Relaxed structures from a DFT study of hexafluorobutadiene adsorbed on bare Pt(111)

They can include metastable forms and reference structures, such as a clean host or a free molecule. Learned potentials proposed many of the starting structures, and made any amorphous part.

A slab (C4F6Pt64), relaxed in rev-vdW-DF2 with the first 32 atoms held:
74
Lattice="11.1835 0 0 -5.5917 9.6852 0 0 0 28.2044" pbc="T T F"
Pt 0 1.615 5.037
Pt 2.796 1.615 5.037
Pt 5.591 1.615 5.037
Pt 8.388 1.615 5.037
Pt -1.398 4.035 5.037
Pt 1.398 4.035 5.037
Pt 4.193 4.035 5.037
Pt 6.99 4.035 5.037
Pt -2.796 6.457 5.037
Pt 0 6.457 5.037
Pt 2.796 6.457 5.037
Pt 5.592 6.457 5.037
Pt -4.193 8.878 5.037
Pt -1.398 8.878 5.037
Pt 1.398 8.878 5.037
Pt 4.193 8.878 5.037
Pt 1.398 0.807 7.319
Pt 4.193 0.807 7.319
Pt 6.99 0.807 7.319
Pt 9.786 0.807 7.319
Pt 0 3.228 7.319
Pt 2.796 3.228 7.319
Pt 5.592 3.228 7.319
Pt 8.388 3.228 7.319
Pt -1.398 5.65 7.319
Pt 1.398 5.65 7.319
Pt 4.193 5.65 7.319
Pt 6.99 5.65 7.319
Pt -2.796 8.07 7.319
Pt 0 8.07 7.319
Pt 2.796 8.07 7.319
Pt 5.592 8.07 7.319
Pt 11.178 0.001 9.55
Pt 8.374 0.002 9.564
Pt 1.398 2.418 9.559
Pt 4.202 2.423 9.573
Pt 6.991 2.425 9.573
Pt -1.405 2.461 9.601
Pt -0.006 4.85 9.6
Pt 2.804 4.85 9.566
Pt 5.603 4.847 9.572
Pt -2.78 4.863 9.638
Pt -4.165 7.244 9.603
Pt 1.364 7.244 9.632
Pt -1.39 7.261 9.619
Pt 4.192 7.267 9.57
Pt -2.779 9.673 9.589
Pt -0.019 9.669 9.616
Pt 0.003 1.61 11.849
Pt 1.451 4.029 11.831
Pt -4.239 8.905 11.829
Pt 2.801 1.633 11.851
Pt 5.607 1.625 11.876
Pt 8.391 1.622 11.873
Pt 4.217 4.045 11.869
Pt 6.991 4.049 11.872
Pt 2.814 6.467 11.88
Pt 5.592 6.465 11.874
Pt 1.419 8.891 11.879
Pt 4.185 8.886 11.866
Pt -1.38 4.014 12.008
Pt 0.036 6.43 12.029
Pt -2.802 6.515 12.022
Pt -1.39 8.912 12.005
C -0.763 6.031 13.926
C -2.022 6.899 13.925
C -1.053 4.512 13.959
C -1.733 8.419 13.957
F 0.032 3.858 14.473
F -2.821 9.073 14.464
F -2.104 4.155 14.743
F -0.686 8.778 14.746
F 0.119 6.349 14.932
F -2.907 6.581 14.927

A slab (C4F6Pt64), relaxed in vdW-DF2 with the first 32 atoms held:
74
Lattice="11.6431 0 0 -5.8215 10.0832 0 0 0 29.3636" pbc="T T F"
Pt 0 1.681 5.243
Pt 2.911 1.681 5.243
Pt 5.821 1.681 5.243
Pt 8.732 1.681 5.243
Pt -1.456 4.201 5.243
Pt 1.456 4.201 5.243
Pt 4.366 4.201 5.243
Pt 7.277 4.201 5.243
Pt -2.911 6.722 5.243
Pt 0 6.722 5.243
Pt 2.911 6.722 5.243
Pt 5.821 6.722 5.243
Pt -4.366 9.243 5.243
Pt -1.456 9.243 5.243
Pt 1.456 9.243 5.243
Pt 4.366 9.243 5.243
Pt 1.456 0.84 7.62
Pt 4.366 0.84 7.62
Pt 7.277 0.84 7.62
Pt 10.188 0.84 7.62
Pt 0 3.361 7.62
Pt 2.911 3.361 7.62
Pt 5.821 3.361 7.62
Pt 8.732 3.361 7.62
Pt -1.456 5.882 7.62
Pt 1.456 5.882 7.62
Pt 4.366 5.882 7.62
Pt 7.277 5.882 7.62
Pt -2.911 8.402 7.62
Pt 0 8.402 7.62
Pt 2.911 8.402 7.62
Pt 5.821 8.402 7.62
Pt 8.712 0.007 9.95
Pt 11.638 0.007 9.93
Pt 1.459 2.518 9.944
Pt 4.382 2.521 9.963
Pt 7.282 2.526 9.963
Pt -1.464 2.589 10.011
Pt 5.844 5.05 9.959
Pt -2.883 5.072 10.048
Pt -0.007 5.056 9.999
Pt 2.924 5.056 9.952
Pt -4.317 7.533 10.009
Pt -1.444 7.558 10.016
Pt 4.366 7.572 9.957
Pt -2.882 10.064 9.988
Pt -0.027 10.056 10.029
Pt 1.406 7.535 10.052
Pt 0.011 1.686 12.339
Pt 2.928 1.703 12.337
Pt 1.543 4.199 12.309
Pt -4.433 9.287 12.306
Pt 5.854 1.697 12.374
Pt 8.746 1.706 12.373
Pt 4.413 4.218 12.358
Pt 7.291 4.233 12.366
Pt 2.949 6.744 12.381
Pt 5.828 6.74 12.369
Pt 1.501 9.27 12.382
Pt 4.356 9.264 12.358
Pt -1.423 4.186 12.561
Pt 0.07 6.692 12.577
Pt -2.917 6.823 12.563
Pt -1.419 9.286 12.558
C -1.087 4.77 14.527
C -0.808 6.299 14.49
C -2.064 7.187 14.488
C -1.785 8.717 14.525
F 0.022 4.117 15.047
F -2.9 9.373 15.032
F -2.144 4.403 15.337
F -0.737 9.086 15.348
F 0.076 6.626 15.529
F -2.957 6.859 15.517
